Relaxed point defects in Sr10As2Se7 (P-1)

Each is one defect in a periodic cell, named by the atoms that it adds and removes. Nearby atoms may have rearranged, and its site needn't be the most stable one. Unless it was free, the lattice is the bulk crystal's, which may come from another functional.

One Se vacancy (As16Se55Sr80), relaxed in r2SCAN:
151
Lattice="5.1663 -0.088 8.4754 20.5754 -0.0869 8.4755 -1.2955 37.1756 0.0012" pbc="T T T"
Sr 0.01 -0.001 0.007
Se 1.283 13.843 2.828
Sr 1.322 24.29 2.957
Sr 1.302 35.259 3.068
Sr 2.57 16.66 3.257
As 2.615 27.182 3.373
Se 2.6 32.386 3.431
Sr 3.91 5.515 3.496
Sr 3.868 9.223 3.617
Se 3.855 19.494 3.669
Se 5.187 2.803 3.907
Sr 4.156 29.744 3.867
Se 5.153 11.948 3.97
Sr 5.138 22.313 4.082
Sr 6.445 -0.047 4.239
Sr 6.429 14.775 4.392
Se 6.415 25.139 4.505
Sr 7.425 7.347 4.612
Se 6.393 34.279 4.575
Se 7.712 17.601 4.805
Sr 7.693 27.858 4.863
Se 8.983 4.701 5.047
Sr 7.678 31.578 4.983
As 8.955 9.915 5.103
Sr 8.997 20.432 5.216
Sr 10.287 1.825 5.412
Sr 10.246 12.803 5.517
Se 10.284 23.255 5.644
Se 2.59 36.179 5.768
Se 10.292 36.183 5.764
Se 3.859 15.678 5.939
Se 11.563 15.678 5.94
Sr 3.829 26.094 5.993
Sr 11.534 26.095 5.993
As 4.744 7.266 6.121
As 12.442 7.3 6.111
Sr 3.807 33.337 6.155
Sr 11.507 33.344 6.153
Sr 5.146 18.516 6.356
Sr 12.85 18.517 6.357
Sr 6.481 3.715 6.647
Sr 14.195 3.716 6.639
Sr 6.507 10.982 6.64
Sr 14.207 10.982 6.634
As 5.56 29.667 6.597
As 13.265 29.664 6.597
Se 6.434 21.357 6.771
Se 14.139 21.358 6.772
Se 7.739 0.85 6.938
Se 15.452 0.857 6.932
Se 7.718 13.804 7.086
Se 15.42 13.807 7.085
Sr 7.724 24.174 7.19
Sr 15.429 24.175 7.19
Sr 7.763 35.154 7.314
Sr 15.469 35.15 7.316
Sr 9.01 16.624 7.49
Sr 16.714 16.625 7.489
Se 9.029 27.048 7.61
Se 16.734 27.047 7.61
As 9.054 32.253 7.667
As 16.759 32.252 7.667
Sr 10.32 5.461 7.81
Sr 18.026 5.472 7.823
Sr 10.334 9.185 7.77
Sr 18.029 9.18 7.761
Se 10.29 19.454 7.906
Se 17.995 19.455 7.906
Se 11.608 2.737 8.108
Se 19.305 2.736 8.123
Sr 10.59 29.677 8.107
Sr 18.294 29.677 8.108
Se 11.617 11.88 8.236
Se 19.321 11.877 8.233
Sr 11.576 22.279 8.322
Sr 19.28 22.28 8.322
Sr 12.878 -0.086 8.475
Sr 5.157 14.724 8.626
Sr 12.863 14.726 8.628
Se 5.117 25.127 8.714
Se 12.822 25.127 8.715
Sr 13.869 7.317 8.831
Se 5.152 34.266 8.843
Se 12.856 34.267 8.839
Sr 6.151 7.317 8.865
Se 6.443 17.554 9.043
Se 14.148 17.555 9.044
Sr 6.428 31.538 9.143
Sr 14.131 31.539 9.142
Sr 6.405 27.818 9.18
Sr 14.109 27.818 9.18
As 7.693 4.734 9.301
As 15.406 4.731 9.279
Se 7.707 9.952 9.343
Se 15.408 9.957 9.337
Sr 7.724 20.38 9.46
Sr 15.428 20.381 9.46
Sr 8.993 1.844 9.64
Sr 16.696 1.843 9.642
Sr 9.01 12.827 9.762
Sr 16.714 12.829 9.758
Se 9.017 23.204 9.865
Se 16.721 23.204 9.865
Se 9.015 36.148 10.017
Se 16.721 36.147 10.017
Se 10.3 15.649 10.179
Se 18.004 15.651 10.177
Sr 10.232 26.025 10.313
Sr 17.936 26.025 10.313
Sr 10.267 33.288 10.309
Sr 17.972 33.287 10.31
As 11.188 7.326 10.357
As 18.875 7.345 10.353
Sr 11.588 18.488 10.593
Sr 19.293 18.489 10.592
Sr 12.949 3.655 10.8
Sr 20.654 3.658 10.812
As 11.998 29.706 10.836
As 19.703 29.707 10.836
Sr 12.907 10.908 10.957
Sr 20.607 10.912 10.956
Se 12.876 21.331 11.01
Se 20.58 21.332 11.009
Se 14.166 0.815 11.191
Se 21.876 0.823 11.203
Se 14.154 13.753 11.306
Sr 14.193 24.202 11.433
Sr 14.17 35.174 11.543
Sr 15.441 16.572 11.733
As 15.486 27.095 11.849
Se 15.47 32.299 11.905
Sr 16.785 5.422 11.973
Sr 16.751 9.146 12.088
Se 16.726 19.406 12.145
Sr 17.027 29.657 12.343
Se 18.072 2.715 12.383
Se 18.023 11.871 12.444
Sr 18.009 22.226 12.558
Sr 19.313 -0.134 12.715
Sr 19.301 14.692 12.867
Se 19.285 25.051 12.98
Sr 20.313 7.247 13.089
Se 19.265 34.192 13.051
Se 20.583 17.516 13.28
Sr 20.564 27.77 13.339
Sr 20.548 31.49 13.459
As 21.822 9.839 13.574
Sr 21.868 20.345 13.691
Sr 23.176 1.715 13.896
Sr 23.116 12.716 13.992
Se 23.155 23.167 14.119
